Relaxed structures from a DFT study of randomly placed Al atoms on Ir sites in IrAl (Pm-3m); 2.8 per 100 lattice sites, or 6% of the Ir sites

They can include metastable forms, forms that only their symmetry keeps from distorting, and reference structures, such as a clean host or a free molecule. Many lattices were held, and may come from another functional. Learned potentials proposed many of the starting structures, and made any amorphous part.

A periodic cell (112 Al and 100 Ir atoms), relaxed in PBEsol with the lattice free:
212
Lattice="0 -11.972 5.9932 3.0041 -5.988 -11.9902 15.0176 2.9933 2.9972" pbc="T T T"
Al 4.54 -7.449 -10.516
Al 3 -9.007 -9.034
Ir 5.959 -8.973 -8.967
Ir 2.989 -6.025 -9.011
Ir 6.056 -5.967 -9.003
Al 9.043 -5.951 -9.007
Ir 11.968 -5.989 -8.992
Al 7.556 -10.459 -7.552
Al 4.448 -13.49 -7.54
Al 4.514 -10.507 -7.48
Al 10.508 -10.477 -7.487
Al 7.521 -7.475 -7.522
Al 10.545 -7.524 -7.466
Al 13.522 -7.477 -7.496
Al 4.487 -7.42 -7.512
Al 4.502 -4.51 -7.493
Al 7.467 -4.47 -7.456
Al 10.565 -4.465 -7.456
Al 13.523 -4.499 -7.495
Al 16.477 -4.45 -7.524
Ir 2.991 -14.975 -5.998
Ir 5.993 -14.87 -5.997
Ir 3.023 -11.994 -5.983
Al 6.053 -12.039 -5.98
Ir 8.959 -11.987 -5.996
Ir 12.021 -11.969 -5.999
Ir 3.041 -8.977 -6.025
Ir 8.967 -8.973 -5.991
Ir 12.029 -8.991 -5.989
Ir 15.012 -8.99 -5.99
Al 6.002 -8.941 -5.955
Ir 18.011 -8.916 -6.002
Ir 6.008 -6.052 -5.982
Ir 2.94 -5.974 -5.988
Ir 9.022 -5.981 -6.049
Ir 12.018 -6.001 -5.994
Ir 15.073 -5.998 -6.003
Ir 3.003 -2.992 -6.008
Ir 5.997 -2.994 -5.993
Ir 9.016 -2.997 -5.992
Ir 12.016 -2.987 -5.992
Ir 15 -2.988 -5.949
Al 4.501 -16.461 -4.497
Al 7.47 -16.432 -4.539
Al 4.452 -13.495 -4.458
Al 10.512 -13.465 -4.496
Al 13.521 -13.46 -4.504
Al 4.449 -10.491 -4.459
Al 10.51 -10.477 -4.511
Al 13.519 -10.485 -4.494
Al 16.521 -10.472 -4.498
Al 10.507 -7.484 -4.503
Al 13.522 -7.482 -4.495
Al 4.445 -7.438 -4.459
Al 7.57 -7.431 -4.456
Al 1.531 -4.456 -4.47
Al 4.512 -4.497 -4.502
Al 7.505 -4.494 -4.495
Al 10.511 -4.49 -4.491
Al 13.491 -4.529 -4.531
Al 16.514 -4.495 -4.492
Al 10.512 -1.499 -4.484
Al 13.489 -1.459 -4.527
Al 16.535 -1.483 -4.53
Al 7.574 -13.525 -4.432
Al 7.57 -10.479 -4.446
Al 16.485 -7.51 -4.443
Ir 6.013 -11.988 -3.055
Ir 6.007 -8.975 -3.069
Ir 9.028 -15.055 -2.982
Ir 2.992 -14.969 -2.996
Ir 5.993 -14.961 -2.991
Ir 12.03 -14.957 -3.003
Ir 15.012 -14.963 -3.015
Ir 2.981 -11.972 -2.977
Ir 9.03 -11.976 -2.982
Ir 12.014 -11.973 -3.002
Ir 15.014 -11.978 -3.003
Ir 2.995 -8.984 -2.973
Ir 9.026 -8.968 -2.983
Ir 12.012 -8.984 -3
Ir 14.996 -8.991 -2.988
Ir 2.999 -5.977 -2.981
Ir 6.013 -5.987 -2.992
Ir 9.02 -5.971 -2.978
Ir 12.002 -5.994 -2.998
Ir 14.998 -5.942 -2.99
Ir 2.998 -2.99 -2.995
Ir 9.018 -3 -2.995
Ir 12.077 -2.992 -2.997
Al 14.987 -2.981 -2.971
Ir 6.003 -2.944 -3.002
Al 4.514 -13.451 -1.497
Al 7.503 -13.462 -1.5
Al 10.513 -13.479 -1.505
Al 13.521 -13.472 -1.503
Al 16.508 -13.474 -1.502
Al 1.491 -10.472 -1.491
Al 4.528 -10.485 -1.5
Al 7.489 -10.481 -1.505
Al 10.516 -10.47 -1.502
Al 13.506 -10.481 -1.499
Al 16.511 -10.473 -1.503
Al 1.484 -7.471 -1.503
Al 4.518 -7.495 -1.503
Al 7.501 -7.49 -1.499
Al 10.519 -7.478 -1.495
Al 13.511 -7.486 -1.501
Al 16.512 -7.478 -1.51
Al 1.479 -4.488 -1.501
Al 4.517 -4.489 -1.511
Al 7.499 -4.488 -1.502
Al 10.525 -4.482 -1.5
Al 13.475 -4.527 -1.462
Al 16.545 -4.529 -1.475
Al 1.494 -1.497 -1.503
Al 4.49 -1.514 -1.472
Al 7.527 -1.517 -1.475
Al 10.517 -1.498 -1.514
Al 13.476 -1.456 -1.462
Ir 15.011 -2.991 -0.065
Ir 2.991 -11.969 -0.007
Ir 9.02 -11.974 -0.011
Ir 12.006 -11.967 -0.009
Ir 15.014 -11.962 -0.013
Ir 2.994 -8.97 -0.005
Ir 6.009 -8.977 -0.006
Ir 9.019 -8.974 -0.009
Ir 12.013 -8.981 0.001
Ir 15.009 -8.979 0.001
Ir 3.013 -5.996 -0.017
Ir 6.006 -5.991 -0.003
Ir 9.009 -5.989 0.005
Ir 12.007 -5.995 0.011
Ir 15.012 -5.994 0.008
Ir 3 -3.01 -0.015
Ir 6.009 -3.004 -0.003
Ir 9.024 -3.006 -0.004
Ir 12.006 -2.991 0.01
Ir 2.994 0.008 -0.011
Ir 6.008 0.003 0.004
Ir 9.031 -0.002 -0.005
Ir 12.011 0.008 0.007
Ir 15.013 0.009 0.005
Ir 6.006 -11.967 0.065
Al 1.497 -13.465 1.494
Al 4.466 -13.494 1.47
Al 7.539 -13.499 1.47
Al 1.501 -10.481 1.502
Al 10.51 -10.481 1.5
Al 13.523 -10.477 1.5
Al 16.504 -10.479 1.505
Al 4.463 -10.442 1.466
Al 7.555 -10.45 1.461
Al 1.501 -7.471 1.505
Al 4.508 -7.482 1.501
Al 7.509 -7.489 1.5
Al 10.509 -7.486 1.502
Al 13.517 -7.482 1.5
Al 1.559 -4.538 1.473
Al 4.504 -4.487 1.506
Al 7.512 -4.49 1.498
Al 10.511 -4.5 1.499
Al 13.524 -4.483 1.495
Al 4.483 -1.523 1.476
Al 7.543 -1.517 1.462
Al 10.512 -1.492 1.505
Al 13.531 -1.494 1.499
Al 10.508 1.494 1.503
Al 13.524 1.492 1.5
Ir 3.048 -11.969 2.996
Al 6.004 -11.957 2.976
Ir 8.965 -11.977 2.991
Ir 12.011 -11.963 2.994
Ir 15.018 -12.027 2.993
Ir 6.022 -9.06 2.985
Ir 2.988 -8.977 2.991
Ir 9.025 -8.974 2.995
Ir 12.02 -8.98 2.991
Ir 15.014 -8.976 2.997
Ir 3.024 -6.007 3.046
Ir 6.029 -5.988 2.981
Ir 9.013 -5.987 3.001
Ir 12.016 -5.985 2.996
Ir 15.014 -5.981 3.002
Ir 9.027 -3.002 2.998
Ir 12.012 -3.001 2.989
Ir 15.019 -2.996 2.99
Ir 6.032 -2.937 2.982
Ir 12.012 0.001 2.987
Ir 15.02 0.001 3.068
Al 4.568 -7.532 4.434
Al 1.504 -10.476 4.493
Al 7.54 -10.46 4.523
Al 10.513 -10.479 4.483
Al 13.52 -10.476 4.486
Al 4.474 -10.445 4.53
Al 7.507 -7.479 4.492
Al 10.523 -7.476 4.488
Al 13.51 -7.487 4.49
Al 10.52 -4.493 4.496
Al 13.522 -4.486 4.502
Al 13.474 -1.536 4.458
Ir 6.02 -8.976 5.995
Ir 9.031 -8.959 5.987
Ir 12.013 -8.981 5.986
Ir 15.013 -8.982 5.988
Ir 12.02 -5.986 5.992
Ir 15.004 -5.998 5.985
Al 7.554 -10.447 7.449
Al 13.512 -7.487 7.485
Ir 15.012 -8.971 8.978

A periodic cell (112 Al and 100 Ir atoms), relaxed in PBEsol with the lattice free:
212
Lattice="-2.9898 12.0066 6.0064 2.9909 -6.0002 12.0073 14.9547 3.0026 0.0011" pbc="T T T"
Al 1.49 1.505 1.504
Al 4.493 1.514 1.501
Al 7.466 1.499 1.517
Al 10.451 1.525 1.469
Al 7.505 4.462 1.473
Al 10.47 4.511 1.518
Al 13.465 4.502 1.51
Ir 2.998 0.007 3.012
Ir 5.98 -0.004 3.001
Ir 2.997 2.989 3.013
Ir 8.969 3.003 3.005
Ir 11.953 2.971 3.013
Ir 14.962 3.017 3.013
Ir 0.003 3.064 3.004
Ir 5.982 3.052 3.015
Al -0.001 5.978 2.977
Ir 2.99 5.993 3.008
Al 6 5.995 2.998
Ir 8.912 6.006 3.011
Ir 11.962 5.999 3.008
Al 1.492 -1.51 4.495
Al 4.494 -1.507 4.497
Al 1.484 1.511 4.495
Al 4.495 1.508 4.502
Al 7.471 1.499 4.488
Al 10.435 1.548 4.532
Al 13.504 1.537 4.524
Al 1.526 4.478 4.535
Al 4.46 4.479 4.535
Al 7.508 4.469 4.544
Al 10.464 4.511 4.5
Al 13.464 4.505 4.497
Al -1.496 7.507 4.513
Al 1.515 7.523 4.531
Al 4.458 7.518 4.518
Al 7.506 7.535 4.535
Al 10.473 7.506 4.497
Al 13.428 7.477 4.544
Al 7.479 10.514 4.501
Al 10.445 10.478 4.472
Ir 11.981 0.011 5.915
Ir 2.98 0.011 5.989
Ir 5.979 0.011 5.984
Ir 8.969 0.016 5.987
Ir 14.964 0.002 6.015
Ir -0.002 2.992 6.014
Ir 2.991 2.991 6.029
Ir 5.984 2.996 6.023
Ir 8.971 3.005 6.028
Ir 11.966 3.008 6.014
Ir 14.963 3.005 6.015
Ir 0.007 5.996 5.963
Ir 2.994 6.005 6.019
Ir 5.986 6.003 5.953
Ir 8.981 6.001 6.016
Ir 11.957 5.994 6.012
Ir -0.05 9.011 6.016
Ir 2.995 9.013 6.009
Ir 5.979 9.005 5.997
Ir 8.978 8.997 6
Ir 11.964 9.043 6.01
Ir 0.006 12 6.022
Ir 2.996 11.989 6.025
Ir 5.989 11.999 6.01
Ir 9.021 12.007 6.041
Al 11.943 12.046 6.026
Ir 11.953 14.931 6.018
Al 1.501 -1.506 7.512
Al 4.448 -1.458 7.457
Al 7.468 -1.461 7.464
Al 10.521 -1.439 7.45
Al 1.494 1.502 7.511
Al 4.498 1.499 7.517
Al 7.473 1.494 7.522
Al 10.473 1.496 7.508
Al 13.455 1.498 7.503
Al 1.492 4.509 7.508
Al 4.496 4.512 7.511
Al 7.467 4.517 7.512
Al 10.467 4.498 7.513
Al 13.46 4.499 7.507
Al -1.462 7.473 7.533
Al 1.493 7.504 7.499
Al 4.496 7.497 7.499
Al 7.479 7.502 7.506
Al 10.469 7.507 7.509
Al 13.463 7.508 7.5
Al 1.494 10.498 7.508
Al 4.496 10.51 7.516
Al 7.459 10.475 7.468
Al 10.47 10.453 7.513
Al 10.438 13.561 7.535
Al -1.46 10.53 7.555
Ir 3.055 -2.992 9.005
Al 5.929 -2.994 9.031
Al 9.027 -2.983 8.998
Ir 2.984 0.009 9.003
Ir 5.965 -0.048 9.004
Ir 8.987 -0.045 8.998
Ir 11.968 0.014 9.006
Ir 14.953 0.003 9.011
Ir 0.001 3.002 9.003
Ir 2.995 3.003 9.009
Ir 5.986 3.013 9.012
Ir 8.97 3.004 9.007
Ir 11.966 2.999 9.009
Ir 14.958 3.001 9.005
Ir 0.012 5.999 9.018
Ir 2.995 6.006 9.007
Ir 5.983 6.013 9.009
Ir 8.974 6.01 9.008
Ir 11.963 5.997 9.001
Ir 0.015 9.001 9.016
Ir 2.998 9 8.997
Ir 5.974 8.997 9
Ir 11.977 8.987 9.018
Ir 8.966 9.054 9.014
Ir 6.046 12.004 9.003
Al 8.956 11.988 9.043
Ir 11.93 12.002 8.967
Al 1.501 -1.496 10.504
Al 13.449 -1.503 10.497
Al 16.457 -1.495 10.505
Al 1.502 1.501 10.508
Al 4.485 1.504 10.505
Al 7.485 1.493 10.494
Al 10.456 1.501 10.507
Al 13.461 1.507 10.509
Al 1.499 4.5 10.505
Al 4.484 4.51 10.503
Al 7.484 4.509 10.501
Al 10.474 4.499 10.499
Al 13.462 4.508 10.498
Al 1.507 7.508 10.508
Al 4.487 7.518 10.514
Al 7.476 7.509 10.506
Al 10.469 7.506 10.501
Al 13.452 7.502 10.5
Al 4.487 10.498 10.501
Al 7.428 10.454 10.542
Al 10.519 10.471 10.536
Al 13.456 10.514 10.505
Al 4.43 -4.555 10.556
Al 4.428 -1.436 10.558
Al 7.495 -1.445 10.551
Al 10.499 -1.44 10.555
Ir 5.965 -3.011 11.931
Ir 2.98 -3.007 12.007
Ir 8.989 -3.008 11.954
Ir 11.969 -3.002 11.999
Ir 14.941 -2.979 11.996
Ir 5.981 0.02 12.012
Ir 11.985 0.017 12.022
Ir 14.949 0 12.002
Ir 2.99 3.014 12.003
Ir 5.983 3.019 11.995
Ir 8.972 3.014 11.997
Ir 11.972 3.016 12
Ir 14.947 3.011 11.997
Ir -0.011 5.994 11.999
Ir 2.989 5.996 11.996
Ir 5.985 5.994 12.002
Ir 8.987 5.995 11.997
Ir 11.965 6.006 12.003
Ir 14.947 6.014 11.994
Ir -0.006 9.005 12.002
Ir 2.975 9.007 12.049
Ir 8.983 8.999 12.011
Ir 11.971 9.001 12.024
Ir 2.975 0.021 12.084
Ir 8.98 0.02 12.086
Ir 5.988 8.998 12.072
Al 4.533 -1.537 13.481
Al 7.448 -1.541 13.481
Al 4.516 1.533 13.491
Al 7.448 1.53 13.494
Al 10.498 1.545 13.479
Al 13.464 1.513 13.53
Al 16.408 1.471 13.474
Al 1.452 1.553 13.488
Al 1.502 4.5 13.519
Al 4.481 4.512 13.529
Al 7.479 4.501 13.52
Al 10.461 4.503 13.508
Al 13.468 4.508 13.512
Al 1.459 7.47 13.467
Al 4.483 7.475 13.479
Al 7.519 7.461 13.47
Al 10.464 7.514 13.513
Al 13.466 7.497 13.511
Al 10.456 10.514 13.513
Al 13.467 10.517 13.521
Ir 2.997 2.954 15.008
Ir 5.977 3.008 15.011
Ir 8.97 2.956 15.007
Ir 11.958 3.011 15
Ir 15.009 3 15.004
Ir -0.005 6.008 15.002
Ir 8.982 6.006 15.01
Ir 11.956 6.009 14.997
Ir 2.986 6.071 15.005
Ir 6.002 6.051 15.013
Ir 8.9 9.018 15.011
Ir 11.954 9.018 14.999
Ir 14.947 6.015 15.064
Al 1.543 4.531 16.47
Al 4.48 4.506 16.502
Al 7.479 4.503 16.499
Al 4.502 7.462 16.547
Al 10.474 7.505 16.505
Al 13.413 7.539 16.477
Al 7.512 7.464 16.551

A periodic cell (112 Al and 100 Ir atoms), relaxed in PBEsol with the lattice free:
212
Lattice="-0.0012 -5.9921 11.9757 -9.005 8.9919 5.9907 -12.0065 -8.9922 -2.9947" pbc="T T T"
Al -13.508 -7.489 -1.499
Al -10.529 -7.536 -1.47
Ir -9.006 -5.994 -0.066
Ir -12.008 -8.993 -0.001
Ir -15.011 -5.993 0.002
Ir -12.013 -5.991 0.008
Ir -9.008 -2.993 0.017
Ir -5.996 -2.989 0.012
Ir -0.017 -0.013 0.006
Al -13.519 -7.495 1.498
Al -10.494 -7.493 1.494
Al -16.515 -4.49 1.49
Al -13.504 -4.483 1.5
Al -10.505 -4.491 1.497
Al -7.511 -4.499 1.495
Al -4.493 -4.483 1.495
Al -13.504 -1.493 1.503
Al -10.511 -1.501 1.507
Al -7.504 -1.498 1.502
Al -4.495 -1.5 1.501
Al -1.509 -1.505 1.495
Al -4.504 1.498 1.497
Ir -12.001 -8.985 2.979
Ir -15.015 -5.99 2.982
Ir -12.007 -5.982 2.976
Ir -9.001 -5.995 2.982
Ir -6.004 -5.99 2.978
Ir -18.012 -3.007 3.003
Ir -15.007 -3.002 3.005
Ir -8.999 -2.996 2.998
Ir -6.01 -2.997 2.991
Ir -3.005 -2.996 3.047
Ir -18.009 0.04 2.953
Ir -15.001 0.003 2.996
Ir -12.001 0.013 2.99
Ir -8.997 0.009 2.991
Ir -6.009 0.002 2.987
Ir -3.002 0.007 2.979
Ir -9 2.997 2.995
Ir -6.002 2.997 2.991
Ir -9.004 -8.991 3.051
Ir -12.004 -2.991 3.054
Al -13.467 -10.472 4.503
Al -10.531 -10.525 4.46
Al -13.484 -7.472 4.465
Al -10.545 -7.465 4.469
Al -7.472 -7.454 4.458
Al -16.5 -4.49 4.504
Al -13.539 -4.526 4.478
Al -10.47 -4.526 4.475
Al -7.516 -4.487 4.511
Al -4.535 -4.525 4.459
Al -19.504 -1.497 4.484
Al -16.516 -1.497 4.494
Al -13.532 -1.464 4.466
Al -10.477 -1.462 4.464
Al -7.505 -1.509 4.503
Al -4.525 -1.468 4.466
Al -1.488 -1.46 4.46
Al -16.483 1.463 4.521
Al -13.5 1.505 4.498
Al -10.507 1.503 4.499
Al -7.503 1.502 4.489
Al -4.497 1.492 4.489
Al -13.505 4.495 4.49
Al -10.506 4.495 4.489
Al -7.5 4.499 4.48
Ir -12.016 -12.001 5.984
Al -15.032 -8.972 6.015
Ir -12.007 -8.981 5.985
Al -8.994 -8.976 5.97
Ir -15.024 -6.063 5.985
Ir -8.994 -6.063 5.997
Ir -6.002 -5.992 5.991
Ir -12.004 -5.931 5.989
Ir -18.012 -2.995 5.984
Ir -14.953 -2.988 5.991
Al -12 -2.993 5.99
Ir -9.063 -2.983 5.993
Ir -5.957 -3.004 5.984
Al -2.988 -3.016 5.988
Ir -0.079 -3.005 5.966
Ir -18.015 -0.008 5.996
Ir -15.01 0.008 5.999
Ir -12.004 -0.043 5.989
Ir -8.998 0.015 5.99
Ir -6.014 0.005 5.978
Ir -3.007 -0.035 6.021
Ir -15 3.004 5.998
Ir -12.005 3.005 5.99
Ir -9.007 3.001 5.987
Ir -6.011 3.005 5.972
Ir -12.006 6 5.984
Ir -9.015 5.982 5.994
Al -4.532 1.529 7.441
Al -13.476 -10.536 7.506
Al -10.549 -10.482 7.466
Al -13.464 -7.461 7.504
Al -10.533 -7.471 7.516
Al -7.478 -7.467 7.53
Al -4.503 -7.501 7.472
Al -16.56 -7.441 7.525
Al -16.504 -4.495 7.47
Al -13.536 -4.53 7.501
Al -10.469 -4.523 7.51
Al -7.516 -4.484 7.471
Al -4.532 -4.525 7.523
Al -1.474 -4.544 7.531
Al -19.511 -1.5 7.492
Al -16.513 -1.496 7.481
Al -13.527 -1.462 7.516
Al -10.477 -1.458 7.518
Al -7.501 -1.497 7.482
Al -4.55 -1.502 7.483
Al -16.525 1.496 7.479
Al -13.501 1.501 7.479
Al -10.511 1.501 7.478
Al -7.495 1.494 7.483
Al -10.515 4.501 7.49
Al -7.508 4.496 7.483
Ir -15.006 -9.006 8.903
Ir -12.003 -2.993 8.929
Ir -3.008 -2.969 8.944
Ir -11.952 -11.997 9.002
Al -9.012 -11.981 9.002
Ir -12.015 -8.986 8.99
Ir -9.004 -9.039 8.952
Ir -5.991 -8.984 8.991
Ir -15.006 -5.996 8.986
Ir -12.001 -5.981 9.008
Ir -8.999 -5.989 9.001
Ir -6.009 -5.993 9.001
Ir -3.009 -6.011 8.985
Ir -18.01 -2.997 8.961
Ir -14.996 -2.995 8.97
Ir -9 -2.987 8.988
Ir -6.02 -3.004 8.989
Ir -15.01 0.012 8.984
Ir -12.008 0.011 8.993
Ir -8.997 0.013 8.99
Ir -5.946 0.01 8.988
Ir -12.009 2.993 8.976
Ir -8.997 2.987 8.97
Ir -6.014 3.013 8.975
Ir -9.005 5.995 8.974
Ir -18.017 -5.984 9.055
Al -16.461 -7.542 10.442
Al -10.478 4.454 10.436
Al -13.515 -10.485 10.476
Al -10.54 -10.446 10.513
Al -7.474 -10.448 10.512
Al -13.513 -7.495 10.48
Al -10.496 -7.498 10.479
Al -7.515 -7.502 10.486
Al -4.503 -7.494 10.479
Al -19.538 -4.452 10.451
Al -16.487 -4.459 10.46
Al -13.502 -4.492 10.489
Al -10.506 -4.481 10.488
Al -7.508 -4.492 10.487
Al -4.495 -4.49 10.48
Al -1.508 -4.498 10.475
Al -16.486 -1.533 10.452
Al -13.501 -1.497 10.482
Al -10.517 -1.508 10.473
Al -7.501 -1.491 10.473
Al -4.535 -1.546 10.507
Al -13.504 1.498 10.492
Al -10.515 1.502 10.486
Al -7.493 1.506 10.48
Al -7.504 4.494 10.48
Ir -15 -8.997 11.981
Ir -12.014 -8.977 11.988
Al -18.011 -6.023 11.955
Ir -15.053 -6.004 11.972
Ir -12.003 -5.992 11.981
Ir -9.003 -5.994 11.981
Ir -6.004 -5.994 11.979
Ir -3.007 -5.993 11.97
Ir -18.008 -2.991 12.002
Ir -14.984 -2.995 11.969
Ir -12.003 -3 11.986
Ir -9.007 -2.994 11.979
Ir -6.015 -3.004 11.988
Ir -3.003 -3.002 11.988
Ir -15.059 0.01 11.972
Ir -12.006 -0.006 11.977
Ir -9.015 -0.012 11.965
Ir -6.009 -0.006 11.979
Ir -9.009 2.987 11.967
Ir -12.012 3.052 11.979
Al -7.545 1.458 13.435
Al -16.482 -7.517 13.514
Al -19.549 -4.501 13.465
Al -16.473 -4.491 13.457
Al -13.511 -4.495 13.475
Al -10.504 -4.493 13.475
Al -7.508 -4.493 13.471
Al -16.463 -1.499 13.47
Al -13.513 -1.498 13.476
Al -10.506 -1.502 13.476
Al -7.5 -1.494 13.481
Al -4.502 -1.489 13.481
Al -10.514 1.498 13.468
Ir -15.053 -2.995 14.984
Ir -12.006 -2.993 14.978
Ir -12.007 -0.005 14.964
Ir -9.012 -0.009 14.97
Ir -6.001 0.065 14.974
Ir -8.951 2.973 14.973
Al -10.507 1.5 16.46
Al -7.529 1.468 16.512
